Relaxed structures: In0.6875Al0.3125As/In0.6875Ga0.3125As on In0.6875Ga0.3125As(001)

Each layer is strained to the substrate's lattice, and an alloy is one quasirandom cell.

A superlattice of the two layers (Al6As48Ga6In36), relaxed in r2SCAN:
96
Lattice="8.4146 0 0 0 8.4146 0 0 0 35.7129" pbc="T T T"
In 0.012 4.196 0.672
In 4.198 4.197 0.719
In 0.011 0.007 0.796
Al 4.198 0.007 0.762
As 2.224 0.008 2.229
As 6.192 0.016 2.198
As 2.092 4.199 2.244
As 6.324 4.19 2.212
In 6.276 6.306 3.723
In 2.143 2.108 3.798
In 6.274 2.108 3.782
In 2.145 6.306 3.776
As 8.395 6.32 5.232
As 8.41 2.097 5.284
As 4.237 6.204 5.35
As 4.214 2.21 5.4
Al 4.229 4.229 6.805
In 8.387 4.23 6.802
In 4.233 8.395 6.794
In 8.385 8.395 6.798
As 2.211 4.313 8.208
As 6.197 4.21 8.305
As 2.102 8.313 8.286
As 6.309 0.001 8.383
In 2.14 2.121 9.663
Al 6.277 2.116 9.667
Al 2.137 6.299 9.659
Al 6.28 6.301 9.663
As 0.001 6.268 10.926
As 8.314 2.143 11.021
As 4.21 6.397 11.037
As 4.313 2.018 11.133
In 4.228 4.233 12.546
Al 4.228 8.391 12.503
In 8.395 8.388 12.472
In 8.392 4.234 12.582
As 2.199 8.409 13.891
As 6.215 8.386 13.94
As 2.121 4.211 14.078
As 6.291 4.227 14.13
In 2.144 2.04 15.53
In 2.145 6.373 15.545
In 6.271 2.037 15.552
In 6.272 6.371 15.603
As 0.008 2.057 17.027
As 4.198 1.986 17.149
As 0.018 6.357 17.057
As 4.191 6.427 17.179
In 0.01 4.197 18.52
In 0.01 0.01 18.645
Ga 4.197 0.009 18.61
In 4.197 4.197 18.57
As 2.223 0.01 20.082
As 6.192 0.019 20.052
As 2.091 4.2 20.091
As 6.324 4.19 20.061
In 2.145 2.113 21.648
In 6.271 2.112 21.635
In 2.148 6.304 21.626
In 6.274 6.304 21.572
As 8.411 2.097 23.133
As 8.395 6.321 23.079
As 4.238 6.208 23.2
As 4.212 2.215 23.254
In 8.39 4.232 24.649
In 4.231 8.397 24.645
In 8.386 8.393 24.646
Ga 4.231 4.236 24.668
As 2.207 4.308 26.066
As 2.101 8.317 26.134
As 6.308 0.002 26.223
As 6.206 4.209 26.155
In 2.135 2.117 27.521
Ga 6.272 2.111 27.531
Ga 2.14 6.303 27.512
Ga 6.279 6.305 27.522
As 0.003 6.269 28.798
As 8.312 2.143 28.886
As 4.21 6.387 28.908
As 4.302 2.021 28.995
In 8.397 8.389 30.335
In 4.229 4.228 30.416
In 8.389 4.232 30.446
Ga 4.234 8.388 30.363
As 2.202 8.409 31.756
As 6.22 8.383 31.808
As 2.119 4.208 31.941
As 6.292 4.224 31.996
In 2.147 2.04 33.395
In 6.269 2.037 33.418
In 2.148 6.369 33.406
In 6.269 6.367 33.468
As 0.009 2.054 34.891
As 0.018 6.355 34.919
As 4.199 1.982 35.018
As 4.19 6.429 35.045
